Relaxed structures: Ama2 Sr2SnS4(100) on Fm-3m PbS(110)

2 cells of Sr2SnS4(100) on 3 of PbS(110), with [001] along [1-1-2]; the film is strained by +0.1% and −0.3% in the plane and +0.2% along its normal. The learned potential PET-MAD placed the film on the substrate, for up to three pairs of terminations. DFT then relaxed up to 6 Å on each side of the interface, with the rest of the substrate held and the rest of the film rigid, and the same atoms of each slab alone.

The interface (33 Pb, 65 S, 8 Sn and 16 Sr atoms), relaxed in r2SCAN+rVV10:
122
Lattice="4.2033 5.9444 0 -8.4066 5.9444 0 0 0 56" pbc="T T F"
Pb 0.002 0.223 6.838
Pb -4.202 6.167 6.838
Pb 0.002 6.167 6.838
S -0.003 2.885 6.913
S -4.206 8.829 6.913
S -0.003 8.829 6.913
S -6.305 5.978 8.687
S -2.101 5.978 8.687
S 2.102 5.978 8.687
Pb -2.104 3.016 8.755
Pb 2.099 3.016 8.755
Pb -2.104 8.96 8.755
Pb -0.002 0.081 11.058
S 0.002 2.871 11.086
Pb -4.205 6.025 11.058
Pb -0.002 6.025 11.058
S -4.201 8.815 11.086
S 0.002 8.815 11.086
Pb -2.102 2.972 13.081
Pb 2.102 2.972 13.081
S -6.305 5.944 13.081
S -2.102 5.944 13.081
S 2.102 5.944 13.081
Pb -2.102 8.917 13.081
Pb 0 0 15.182
S -4.203 2.972 15.182
S 0 2.972 15.182
Pb -4.203 5.944 15.182
Pb 0 5.944 15.182
S -4.203 8.917 15.182
Pb -2.102 2.972 17.284
Pb 2.102 2.972 17.284
S -6.305 5.944 17.284
S -2.102 5.944 17.284
S 2.102 5.944 17.284
Pb -2.102 8.917 17.284
Pb 0 0 19.386
S -4.203 2.972 19.386
S 0 2.972 19.386
Pb -4.203 5.944 19.386
Pb 0 5.944 19.386
S -4.203 8.917 19.386
Pb -2.102 2.972 21.488
Pb 2.102 2.972 21.488
S -6.305 5.944 21.488
S -2.102 5.944 21.488
S 2.102 5.944 21.488
Pb -2.102 8.917 21.488
S -4.206 3.049 23.498
S -0.037 3.042 23.535
Pb -4.184 5.872 23.506
S -4.2 8.967 23.476
Pb -4.229 11.819 23.535
Pb 0.027 5.899 23.557
S 2.162 5.899 25.559
Pb -2.075 2.905 25.758
Pb -2.165 8.849 25.763
Pb -6.301 8.853 25.764
S -6.305 5.902 26.004
S -2.17 5.895 25.971
S 0.011 2.969 27.612
Pb 0.119 5.685 27.631
S -0.102 8.92 27.747
S -4.228 9.015 27.697
Pb 4.162 5.947 27.813
Pb -4.311 5.679 27.865
Sr -2.239 8.395 29.707
S -6.92 5.381 30.227
S -0.935 5.741 30.301
S 1.163 3.061 31.839
S -1.667 1.313 31.976
Sn -6.188 6.878 31.993
Sn 0.213 6.847 32.123
S -3.823 7.282 32.052
S -0.809 9.041 32.113
Sr -2.498 4.384 32.333
Sr -4.796 10.427 32.372
S -6.896 5.791 34.04
S -0.557 5.747 34.124
Sr -0.041 2.428 34.517
Sr -2.219 8.336 34.567
S -3.086 3.034 35.125
S -5.22 8.99 35.119
S -0.593 0.631 37.068
S 0.087 3.914 37.067
Sn -2.325 4.213 37.066
S -2.695 6.575 37.068
Sr -5.743 6.739 37.071
Sr 0.562 6.739 37.071
S -2.015 9.858 37.067
Sn -4.426 10.158 37.066
S -3.089 3.046 39.021
S -5.19 8.99 39.021
Sr -0.095 2.402 39.573
Sr -2.196 8.346 39.573
S -6.9 5.738 40.124
S -0.595 5.738 40.124
S -1.602 1.334 42.075
S 1.27 3.081 42.077
Sr -2.53 4.465 42.073
Sn -6.054 6.849 42.078
Sn 0.251 6.849 42.078
S -3.704 7.279 42.075
S -0.831 9.025 42.077
Sr -4.632 10.41 42.073
S -6.902 5.736 44.028
S -0.597 5.736 44.028
Sr -0.079 2.423 44.588
Sr -2.2 8.412 44.621
S -3.079 3.111 45.065
S -5.153 8.989 45.058
Sr -5.571 6.498 46.664
Sr 0.435 6.88 46.927
S 0.135 4.024 47.049
Sn -2.291 4.209 47.071
S 3.569 6.365 47.068
S -2.644 6.541 47.096
Sn -4.458 9.912 47.192
S -2.072 9.738 47.325
S -5.521 8.568 48.878
S -2.878 2.907 48.992
Sr -0.015 2.243 49.171

The strained slab of Ama2 Sr2SnS4(100) alone (32 S, 8 Sn and 16 Sr atoms), relaxed in r2SCAN+rVV10:
56
Lattice="4.2033 5.9444 0 -8.4066 5.9444 0 0 0 33.6" pbc="T T F"
Sr -2.358 8.37 7.183
S -0.78 5.909 7.376
S -7.175 5.28 7.499
S 1.185 2.98 9.04
Sn -6.27 6.733 9.186
S -1.639 1.382 9.269
Sn 0.245 6.886 9.304
S -3.88 7.168 9.295
S -0.741 9.111 9.323
Sr -2.348 4.402 9.424
Sr -4.915 10.493 9.704
S -6.911 5.766 11.313
S -0.529 5.769 11.303
Sr -0.028 2.43 11.749
Sr -2.192 8.367 11.773
S -3.068 3.052 12.345
S -5.215 8.976 12.355
S -0.582 0.638 14.29
S 0.098 3.922 14.289
Sn -2.314 4.221 14.288
S -2.683 6.583 14.29
Sr -5.732 6.746 14.293
Sr 0.573 6.746 14.293
S -2.003 9.866 14.289
Sn -4.415 10.165 14.288
S -3.078 3.054 16.243
S -5.179 8.998 16.243
Sr -0.084 2.409 16.795
Sr -2.185 8.354 16.795
S -6.889 5.746 17.346
S -0.584 5.746 17.346
S -1.591 1.342 19.297
S 1.281 3.089 19.299
Sr -2.519 4.473 19.294
Sn -6.043 6.856 19.3
Sn 0.262 6.856 19.3
S -3.693 7.286 19.297
S -0.82 9.033 19.299
Sr -4.621 10.417 19.294
S -6.891 5.744 21.25
S -0.586 5.744 21.25
Sr -0.068 2.431 21.81
Sr -2.189 8.42 21.843
S -3.068 3.118 22.287
S -5.141 8.997 22.28
Sr -5.56 6.506 23.886
Sr 0.446 6.888 24.149
S 0.146 4.031 24.27
Sn -2.28 4.217 24.293
S 3.58 6.372 24.29
S -2.633 6.549 24.318
Sn -4.446 9.919 24.413
S -2.061 9.745 24.546
S -5.51 8.575 26.099
S -2.867 2.914 26.214
Sr -0.004 2.251 26.393
